Relaxed structures: amorphous La31Hf28Al27Ti14 oxide

A learned potential made each cell by melting and quenching, and DFT then relaxed it at 0 K.

A cell of the glass, with its volume free (Al10Hf10La12O63Ti5), relaxed in r2SCAN+rVV10:
100
Lattice="11.0556 0 0 0 11.0556 0 0 0 11.0556" pbc="T T T"
O 5.953 6.044 0.015
La 10.187 5.26 0.15
O 4.89 10.656 0.189
O 1.924 9.306 0.51
O 10.295 10.604 0.542
O 6.624 1.419 0.746
O 10.883 7.476 0.69
La 2.625 0.35 0.779
O 3.783 4.385 0.856
La 6.607 4.123 1.188
La 9.104 1.435 1.384
O 6.145 8.509 1.526
O 3.768 7.088 1.748
La 9.067 8.596 1.731
O 8.446 6.031 1.752
Hf 6.103 10.697 1.83
O 10.016 3.638 2.058
O 7.999 10.589 2.14
O 1.85 2.093 2.248
O 1.169 5.367 2.343
La 1.651 8.1 2.628
O 4.846 0.816 2.94
O 6.206 5.855 3.075
La 3.019 3.883 3.151
Ti 10.959 4.513 3.223
Hf 5.07 7.588 3.228
O 2.134 10.565 3.174
O 7.349 2.336 3.31
O 10.217 1.184 3.447
Al 7.993 6.047 3.524
O 10.634 8.485 3.477
Hf 1.09 1.1 3.884
O 5.876 9.551 3.874
Al 5.786 1.909 4.036
O 9.734 5.603 4.021
O 3.526 8.579 4.008
O 5.086 3.506 4.071
O 8.187 7.792 4.098
O 4.053 5.988 4.32
Hf 3.884 10.585 4.438
O 0.617 3.249 4.496
Al 5.623 5.077 4.737
O 2.889 1.368 4.933
La 8.87 2.664 4.923
O 1.263 6.959 4.875
O 7.441 5.008 4.994
Hf 10.366 7.32 5.046
Al 7.022 8.764 5.052
O 5.704 0.903 5.476
Al 2.815 6.405 5.514
O 5.996 7.362 5.492
O 8.562 0.34 5.557
O 0.494 0.573 5.896
O 2.471 4.725 5.963
Al 1.021 3.818 6.121
O 10.271 8.9 6.272
O 3.539 10.092 6.294
Ti 10.059 10.705 6.27
O 10.883 5.051 6.501
O 5.484 5.007 6.628
O 8.913 6.679 6.616
O 7.108 9.534 6.647
Ti 7.108 6.076 6.839
Hf 6.937 0.505 7.048
O 7.862 2.348 7.009
O 3.085 7.117 7.098
La 2.811 0.973 7.323
O 4.35 2.679 7.544
O 1.207 2.854 7.558
La 4.824 8.606 7.607
Al 9.635 5.275 7.736
O 7.899 4.783 7.998
O 9.567 10.763 8.036
Ti 5.11 4.03 8.188
O 6.726 7.203 8.199
O 5.197 0.021 8.272
La 1.636 5.738 8.267
La 9.01 8.338 8.366
O 10.105 3.831 8.708
O 10.326 6.397 8.947
Hf 8.256 2.875 9.036
O 7.427 0.957 9.105
Al 0.382 2.655 9.162
O 3.743 4.801 9.33
O 0.222 9.026 9.276
O 1.31 0.953 9.472
O 6.147 3.201 9.521
Hf 10.727 10.924 9.732
O 9.951 1.78 9.9
Hf 5.594 1.101 10.02
O 4.691 7.995 10.016
O 1.329 3.754 10.23
O 2.043 6.828 10.269
O 3.754 1.979 10.366
Al 3.057 3.559 10.512
O 7.954 8.479 10.476
Al 0.959 8.202 10.622
Ti 6.327 7.813 10.846
O 8.359 3.725 10.93
Hf 3.862 6.337 11.001

A cell of the glass, with its volume free (Al10Hf11La12O65Ti5), relaxed in r2SCAN+rVV10:
103
Lattice="11.0511 0 0 0 11.0511 0 0 0 11.0511" pbc="T T T"
Hf 1.384 3.685 0.007
O 5.062 1.171 0.201
O 9.868 0.33 0.273
O 1.205 1.54 0.286
O 5.992 3.815 0.521
O 3.203 10.622 0.493
O 0.179 8.063 0.595
La 9.174 9.207 0.937
La 7.269 5.808 0.981
O 7.121 8.11 1.148
La 2.638 8.297 1.112
Hf 4.363 3.029 1.278
Al 0.224 6.424 1.305
O 2.781 4.228 1.424
Al 4.748 0.2 1.638
O 4.953 9.555 1.888
O 8.494 2.74 1.954
O 0.272 3.527 1.972
O 9.759 5.902 2.004
O 1.559 6.568 2.421
La 0.464 0.994 2.532
O 6.251 1.136 2.499
O 3.811 1.298 2.632
O 5.762 6.288 2.702
O 1.717 9.718 2.834
Ti 9.731 3.836 2.946
O 9.074 10.73 2.918
Hf 6.035 8.245 3.019
O 4.635 3.627 3.338
O 10.108 8.479 3.31
Hf 8.073 1.344 3.525
La 2.074 4.63 3.613
O 8.294 4.933 3.737
Al 5.222 2.011 3.83
O 7.899 7.676 3.754
Al 0.617 8.912 3.939
O 9.836 2.329 4.01
Hf 9.598 6.575 4.121
Al 8.629 9.334 4.061
O 1.714 1.991 4.211
O 6.879 9.936 4.18
O 4.4 8.33 4.3
O 10.79 4.86 4.413
O 6.835 2.574 4.629
La 6.181 5.013 4.644
La 3.324 10.454 4.596
O 0.783 7.441 4.872
O 0.433 10.386 4.931
O 4.621 1.238 5.257
O 8.548 0.563 5.499
O 8.9 9.22 5.863
O 3.337 6.175 6.049
O 6.364 7.048 5.963
Hf 1.589 2.054 6.14
O 1.37 4.083 6.133
O 9.506 6.323 6.129
Al 1.846 7.167 6.197
Hf 6.983 10.285 6.232
Al 10.857 5.077 6.35
Hf 4.62 7.861 6.342
O 5.009 9.914 6.423
Hf 10.291 10.644 6.484
O 2.632 8.688 6.621
O 2.606 0.346 6.697
La 8.306 2.52 6.736
O 10.88 1.5 6.809
O 3.309 2.869 7.098
O 6.701 4.442 7.079
O 6.591 0.905 7.233
Hf 4.574 1.194 7.327
O 0.984 6.177 7.359
O 9.932 4.053 7.458
Ti 2.622 4.548 7.658
O 0.357 9.504 7.736
La 7.873 6.959 7.794
O 7.23 9.33 8.014
Ti 2.136 9.9 8.115
O 5.002 7.791 8.355
O 9.332 0.325 8.474
O 4.192 5.074 8.647
O 5.355 2.506 8.746
Ti 6.092 4.11 8.732
O 3.938 11.027 8.903
O 1.651 4.014 8.981
O 1.493 0.434 9.139
Al 8.346 10.075 9.131
O 7.9 3.389 9.246
Al 9.51 4.216 9.155
La 0.156 7.412 9.33
O 9.326 5.899 9.471
Al 4.798 6.482 9.498
O 2.295 8.759 9.474
O 6.464 5.85 9.642
O 9.254 8.678 9.615
Hf 10.784 1.12 9.83
O 10.449 3.071 10.132
La 5.318 9.446 10.122
Ti 2.947 0.893 10.362
O 7.348 10.568 10.481
O 3.223 2.711 10.597
O 0.782 5.6 10.926
O 4.396 7.324 10.949
La 7.351 1.842 11.049

A cell of the glass, with its volume free (Al10Hf10La10O62Ti6), relaxed in r2SCAN+rVV10:
98
Lattice="10.8858 0 0 0 10.8858 0 0 0 10.8858" pbc="T T T"
O 5.409 0.45 0.025
O 1.844 0.943 0.026
O 8.082 0.834 0.09
O 9.927 3.536 0.266
Hf 6.613 2.088 0.601
O 1.316 4.833 0.551
La 1.704 9.416 0.701
O 4.808 3.277 0.859
Al 8.605 4.484 0.949
Al 2.599 5.97 0.942
O 10.447 10.121 1.101
O 5.153 8.301 1.373
Hf 7.298 7.547 1.568
O 7.19 3.753 1.732
Al 0.189 4.019 1.702
La 2.881 2.031 1.834
O 2.112 7.393 1.874
O 3.987 5.626 1.976
Hf 5.349 10.285 1.985
O 3.406 10.708 1.954
O 0.375 2.276 2.105
Al 5.377 4.527 2.183
O 9.164 7.733 2.161
O 7.341 9.498 2.211
O 9.63 4.929 2.348
O 6.245 1.16 2.515
Hf 9.351 9.79 2.675
O 6.511 6.035 2.755
O 1.307 4.573 3.063
O 8.998 0.935 3.177
La 0.154 6.769 3.234
La 3.929 7.397 3.609
O 0.436 10.736 3.581
O 4.366 3.695 3.698
Ti 10.679 1.685 3.766
O 4.975 9.535 3.831
Al 7.407 1.265 3.866
O 1.935 1.997 4.262
O 1.741 8.231 4.279
La 8.177 4.909 4.425
O 9.949 8.796 4.389
O 7.082 2.794 4.617
O 9.947 3.106 4.585
Hf 2.408 4.096 4.615
Ti 0.94 9.619 4.954
O 7.255 10.881 5.06
O 9.992 6.186 5.208
O 4.66 1.162 5.339
O 2.852 5.924 5.268
Hf 5.359 3.154 5.587
O 5.901 5.13 5.649
O 7.53 7.197 5.609
Hf 5.538 10.22 5.61
O 2.562 10.334 5.626
Ti 2.806 1.223 5.737
O 10.34 1.1 6.067
O 1 3.747 6.109
Hf 9.357 7.823 6.171
O 5.093 8.238 6.166
O 3.428 3.293 6.293
Ti 10.302 2.918 6.617
Ti 6.117 6.621 6.635
O 10.853 9.381 6.596
Al 2.721 6.17 7.003
O 8.723 3.738 7.125
O 2.163 7.798 7.297
O 8.302 9.45 7.286
Ti 9.542 10.799 7.341
O 2.134 1.431 7.386
O 5.958 2.894 7.48
O 4.955 10.39 7.64
Al 1.985 3.29 7.734
O 4.369 6.416 7.683
O 10.167 7.186 7.92
Hf 3.973 8.589 7.964
Al 7.583 2.798 8.142
O 1.95 5.08 8.078
O 8.413 1.196 8.159
O 7.026 6.243 8.173
O 0.209 2.979 8.374
Hf 0.684 8.62 8.483
O 10.457 10.373 8.898
O 3.175 3.062 9.128
O 2.513 9.558 9.13
La 3.529 0.849 9.263
La 4.832 4.513 9.321
La 10.873 5.364 9.446
La 7.109 10.158 9.433
O 5.184 8.502 9.509
O 7.039 3.2 9.805
Al 7.51 6.644 9.776
O 0.703 7.647 10.172
O 3.443 6.466 10.371
La 10.377 1.32 10.54
O 7.716 8.237 10.503
O 8.699 5.776 10.672
Al 4.837 7.379 10.797
O 6.143 6.204 10.852

A cell of the glass, with its volume free (Al10Hf10La12O63Ti5), relaxed in r2SCAN+rVV10:
100
Lattice="11.2761 0 0 0 11.2761 0 0 0 11.2761" pbc="T T T"
La 7.896 6.279 0.032
O 0.333 9.627 0.301
O 1.636 5.998 0.422
Hf 7.3 0.344 0.644
O 1.407 2.274 0.684
La 3.179 4.371 0.68
Ti 9.841 9.175 0.661
O 5.62 4.576 0.878
O 7.273 2.34 1.082
Al 5.748 8.595 1.08
O 9.045 10.687 1.305
La 2.169 7.969 1.446
Al 4.186 10.936 1.512
O 9.608 7.686 1.598
O 4.296 9.2 1.913
O 5.845 0.091 1.964
O 8.01 5.171 2.083
La 0.452 0.329 2.294
O 2.966 0.441 2.497
O 6.617 7.984 2.471
Hf 6.524 3.924 2.637
O 10.141 1.845 2.818
O 0.98 9.207 2.922
O 5.036 2.487 2.99
O 3.691 6.891 3.03
O 2.784 4.015 3.104
La 8.574 6.795 3.514
Hf 3.159 2.064 3.605
O 5.501 5.107 3.921
Al 3.757 5.335 3.858
O 7.654 2.907 3.99
Hf 5.183 8.157 3.957
O 1.263 1.718 4.233
Ti 9.179 1.957 4.271
La 6.109 0.957 4.413
Al 0.298 8.977 4.467
O 8.36 0.347 4.613
O 10.345 5.661 4.594
O 9.982 8.283 4.744
O 5.362 9.995 4.695
O 11.168 10.653 4.818
La 0.666 4.095 5.088
O 2.692 5.45 5.241
O 6.823 7.627 5.265
O 3.847 1.5 5.399
O 0.958 7.771 5.638
O 3.853 8.037 5.563
O 10.3 2.323 5.693
Hf 0.568 0.834 6.049
Al 10.674 6.762 5.953
Al 2.515 7.005 5.988
La 8.897 9.905 5.983
O 6.322 2.142 6.542
La 4.379 9.929 6.841
O 1.395 2.561 6.859
O 7.74 4.693 6.85
Hf 7.206 6.605 6.947
O 9.259 7.291 6.969
O 2.21 11.195 6.985
O 11.248 5.456 7.078
Al 6.071 3.837 7.157
Hf 3.191 1.894 7.306
O 5.488 5.656 7.275
O 4.076 3.687 7.448
O 10.626 11.224 7.39
O 6.663 10.546 7.549
O 2.702 6.573 7.654
Al 3.93 5.361 8.002
O 8.751 1.719 8.226
Hf 6.679 1.211 8.342
O 8.949 9.67 8.302
O 4.564 0.752 8.386
La 9.529 4.096 8.381
O 6.327 3.184 8.778
O 7.444 7.438 8.756
Ti 9.648 7.872 8.808
O 0.102 8.367 8.807
O 5.072 8.683 8.789
Ti 9.597 0.259 8.886
O 2.352 1.458 9.344
Hf 7.026 9.366 9.318
La 1.106 6.206 9.428
O 0.382 3.769 9.627
O 9.893 6.24 9.604
La 1.583 10.155 9.607
O 3.873 5.741 9.716
Al 4.29 7.501 9.915
O 7.999 11.248 9.89
O 10.959 0.742 10.058
Al 4.091 1.171 10.128
Ti 0.901 2.187 10.28
O 7.976 4.331 10.288
O 2.718 8.261 10.289
O 5.982 1.154 10.405
O 8.83 8.587 10.499
O 4.2 2.853 10.653
Hf 6.293 3.247 10.818
O 3.565 11.102 11.14
O 5.481 7.336 11.201
O 6.475 9.761 11.263

A cell of the glass, with its volume free (Al10Hf11La12O65Ti5), relaxed in r2SCAN+rVV10:
103
Lattice="11.1283 0 0 0 11.1283 0 0 0 11.1283" pbc="T T T"
O 9.766 0.465 0.058
O 7.93 7.156 0.076
Al 8.525 8.778 0.093
O 4.382 0.096 0.164
La 8.85 3.056 0.334
O 5.169 5.674 0.29
Al 3.145 7.074 0.297
O 1.467 7.809 0.636
Ti 6.797 5.752 0.963
O 4.259 8.408 1.027
O 1.533 1.654 1.085
O 1.045 4.468 1.173
La 3.616 4.07 1.372
O 7.129 4.124 1.744
O 8.91 9.287 1.719
Al 9.491 10.965 1.665
O 3.189 6.263 1.939
La 5.904 0.097 2.033
Al 0.718 2.914 1.998
La 2.149 10.186 2.055
La 0.077 6.619 2.243
O 8.278 0.894 2.439
O 10.156 2.835 2.395
O 6.489 6.82 2.418
O 5.238 2.263 2.599
O 10.95 11.037 2.554
Hf 4.563 7.399 2.894
Al 6.332 3.49 3.228
O 1.799 3.371 3.314
O 9.258 6.192 3.353
O 4.105 11.099 3.37
O 5.847 9.123 3.471
Al 9.091 2.035 3.576
O 5.129 4.759 3.584
O 0.577 8.735 3.555
La 8.041 8.122 3.72
O 3.237 8.801 3.665
O 7.817 3.13 4.149
O 1.293 6.2 4.098
La 3.381 1.906 4.329
Hf 10.976 10.553 4.488
Al 1.378 4.554 4.569
O 1.607 0.255 4.667
O 3.959 6.782 4.825
O 10.1 1.41 4.931
Hf 4.637 9.896 5.032
O 8.918 10.074 4.995
Hf 1.921 7.961 5.055
O 10.987 4.066 5.229
O 6.3 0.253 5.433
La 8.812 5.002 5.37
O 5.139 2.994 5.569
O 2.741 4.151 5.6
Hf 4.706 5.099 5.571
O 8.76 7.291 5.879
O 0.485 9.348 6.022
O 3.945 0.487 6.142
Al 10.771 2.567 6.133
O 6.347 8.946 6.124
Ti 7.655 10.373 6.247
O 6.475 5.781 6.298
O 3.255 9.066 6.263
O 1.367 6.886 6.724
O 1.248 2.205 6.809
Hf 5.539 1.565 6.951
O 9.447 3.153 7.119
La 1.954 10.874 7.244
Hf 7.166 7.421 7.292
O 7.823 0.739 7.437
Ti 2.485 3.51 7.368
O 3.793 5.367 7.546
La 10.448 7.977 7.526
O 6.607 3.12 7.833
O 8.298 9.391 7.83
Al 8.173 2.423 7.995
O 3.914 2.62 8.03
O 1.441 4.521 8.417
O 8.714 6.478 8.368
Hf 2.342 6.585 8.438
O 1.329 8.972 8.626
O 10.706 0.232 8.706
O 5.13 0.345 8.694
O 6.011 7.289 8.855
La 5.377 4.666 9.187
Hf 8.832 10.983 9.271
O 2.324 0.981 9.415
O 0.506 6.72 9.419
O 8.299 1.807 9.615
O 3.353 7.779 9.734
Ti 4.082 1.286 9.916
Al 8.67 6.031 10.03
La 5.169 9.186 9.957
O 9.927 8.882 10.126
O 11.022 2.934 10.283
Hf 0.67 4.81 10.336
Ti 0.704 8.687 10.281
Hf 0.572 1.024 10.421
O 7.495 4.766 10.351
O 2.681 5.486 10.466
O 4.544 2.898 10.643
O 7.443 10.006 10.584
O 9.973 5.379 11.017
O 1.09 10.27 11.079

A cell of the glass, with its volume free (Al10Hf10La12O63Ti5), relaxed in r2SCAN+rVV10:
100
Lattice="11.0031 0 0 0 11.0031 0 0 0 11.0031" pbc="T T T"
O 4.007 6.923 0.186
O 6.571 5.285 0.283
O 4.376 2.773 0.439
La 3.077 4.813 0.54
O 5.714 10.748 0.467
La 1.666 1.271 0.607
Hf 10.676 5.456 0.821
O 7.092 2.531 0.89
Al 7.38 10.241 0.871
Ti 1.054 8.478 0.97
O 7.28 8.477 1.043
O 8.954 6.565 1.23
O 10.593 1.636 1.506
O 1.176 6.739 1.5
La 4.806 8.513 1.544
O 0.994 4.015 1.632
O 9.381 4.118 1.728
O 2.546 9.172 1.873
La 5.262 1.529 2.181
O 10.931 9.078 2.254
O 2.865 1.353 2.49
La 7.289 4.785 2.535
O 7.502 10.646 2.565
La 8.79 8.295 2.915
Hf 10.549 3.052 2.991
O 5.607 7.016 3.013
O 5.277 3.671 3.056
Al 2.261 1.681 4.094
O 8.774 2.578 4.078
La 1.574 9.211 4.13
O 10.923 4.782 4.248
O 8.471 6.272 4.156
O 0.573 1.98 4.412
O 5.092 9.529 4.405
Al 5.107 7.736 4.517
O 5.398 1.393 4.736
O 3.002 3.14 4.689
La 7.646 0.202 4.77
O 2.665 0.185 4.898
Hf 4.96 3.415 5.008
O 6.85 4.44 5.025
O 3.38 7.5 5
O 0.047 7.408 5.087
O 8.533 9.188 5.137
Al 9.928 5.955 5.15
Al 8.138 3.299 5.547
La 1.877 5.082 5.501
O 10.947 10.296 5.567
Al 7.499 6.045 5.733
O 6.243 7.293 5.731
Hf 4.392 10.811 5.828
O 4.193 5.081 5.966
O 9.11 4.594 6.211
Hf 10.077 8.72 6.422
O 7.912 1.877 6.591
O 8.926 6.97 6.579
La 10.746 1.396 6.745
Al 3.346 7.659 6.778
O 6.229 10.796 6.878
O 5.72 3.214 7.009
O 3.285 9.419 6.955
O 2.001 6.692 7.248
O 4.173 1.337 7.295
O 1.799 3.388 7.377
Al 6.256 1.561 7.475
O 7.059 5.663 7.516
Hf 5.193 5.071 7.67
O 1.692 0.646 7.791
La 6.965 8.339 7.76
O 4.592 7.101 7.925
O 10.916 5.722 7.982
O 8.973 9.464 8.012
O 0.522 8.923 8.076
O 10.222 3.214 8.172
Ti 2.754 1.992 8.288
Hf 8.928 5.025 8.324
Ti 0.681 4.099 8.866
Ti 0.973 7.064 8.888
Hf 2.394 9.958 8.854
O 10.39 0.696 9.104
O 7.696 3.662 9.239
O 6.063 1.438 9.266
O 4.517 4.433 9.39
O 8.532 6.729 9.441
O 2.549 7.99 9.405
O 4.443 9.555 9.404
Al 4.354 7.707 9.619
Hf 10.153 9.834 9.615
O 3.297 0.704 9.77
O 1.781 2.897 9.843
Al 4.997 0.167 9.913
O 6.151 7.707 9.894
O 1.423 5.561 10.014
O 10.136 4.476 10.171
Hf 6.056 3.393 10.409
O 10.927 7.836 10.399
O 1.133 10.092 10.542
La 9.188 2.183 10.631
O 8.709 10.553 10.832
Ti 7.508 6.858 10.897
